Relaxed point defects in AsBrTe2Ba4 (R-3m)

Each is one defect in a periodic cell, named by the atoms that it adds and removes. Nearby atoms may have rearranged, and its site needn't be the most stable one. Unless it was free, the lattice is the bulk crystal's, which may come from another functional.

One Br vacancy (As8Ba32Br7Te16, net moment 1 μB), relaxed in r2SCAN+rVV10:
63
Lattice="2.4676 -12.8219 0 -12.3379 -4.274 0 -12.3379 -9.9726 -15.6123" pbc="T T T"
As -14.804 -22.794 -15.61
As -17.272 -18.52 -15.61
Ba -17.274 -24.218 -13.965
Ba -19.742 -19.946 -13.964
Ba -14.803 -19.945 -13.962
Ba -9.871 -19.944 -13.964
Ba -22.209 -15.672 -13.964
Ba -17.27 -15.671 -13.963
Ba -12.337 -15.672 -13.96
Ba -14.804 -11.398 -13.963
Te -17.278 -21.369 -11.555
Te -19.742 -17.098 -11.551
Te -17.27 -12.824 -11.551
Te -9.873 -8.545 -11.555
Te -12.337 -21.368 -11.548
Te -14.797 -17.092 -11.536
Te -9.875 -17.093 -11.536
Te -12.337 -12.831 -11.537
Ba -17.271 -18.522 -9.877
Ba -12.336 -18.536 -9.862
Ba -7.403 -18.521 -9.874
Ba -14.818 -14.239 -9.862
Ba -9.856 -14.24 -9.862
Ba -17.278 -9.971 -9.881
Ba -12.335 -9.975 -9.876
Ba -7.406 -9.97 -9.881
Br -14.822 -19.972 -7.807
Br -7.37 -15.672 -7.804
Br -14.823 -11.369 -7.808
Br -9.853 -11.37 -7.805
Br -4.968 -11.397 -7.808
Br -12.32 -7.152 -7.804
Br -7.403 -7.123 -7.806
Ba -14.82 -17.103 -5.75
Ba -9.858 -17.103 -5.75
Ba -12.339 -12.806 -5.75
Ba -4.932 -17.098 -5.732
Ba -7.405 -12.821 -5.735
Ba -14.809 -8.546 -5.736
Ba -9.866 -8.549 -5.731
Ba -4.935 -8.548 -5.738
Te -12.339 -18.511 -4.075
Te -9.879 -14.25 -4.076
Te -4.933 -14.245 -4.061
Te -12.339 -9.974 -4.064
Te -7.398 -9.973 -4.057
Te -2.463 -9.976 -4.076
Te -9.874 -5.696 -4.061
Te -4.932 -5.702 -4.057
Ba -0.001 -11.396 -1.652
Ba -7.405 -15.671 -1.649
Ba -9.872 -11.398 -1.65
Ba -4.934 -11.397 -1.648
Ba -12.339 -7.123 -1.649
Ba -7.401 -7.125 -1.648
Ba -2.466 -7.124 -1.649
Ba -4.935 -2.848 -1.649
As -7.404 -12.822 -0.002
As -9.872 -8.548 -0.003
As 0 -8.548 0
As -7.403 -4.274 0
As -2.468 -4.274 -0.001
As 0 0 0.001
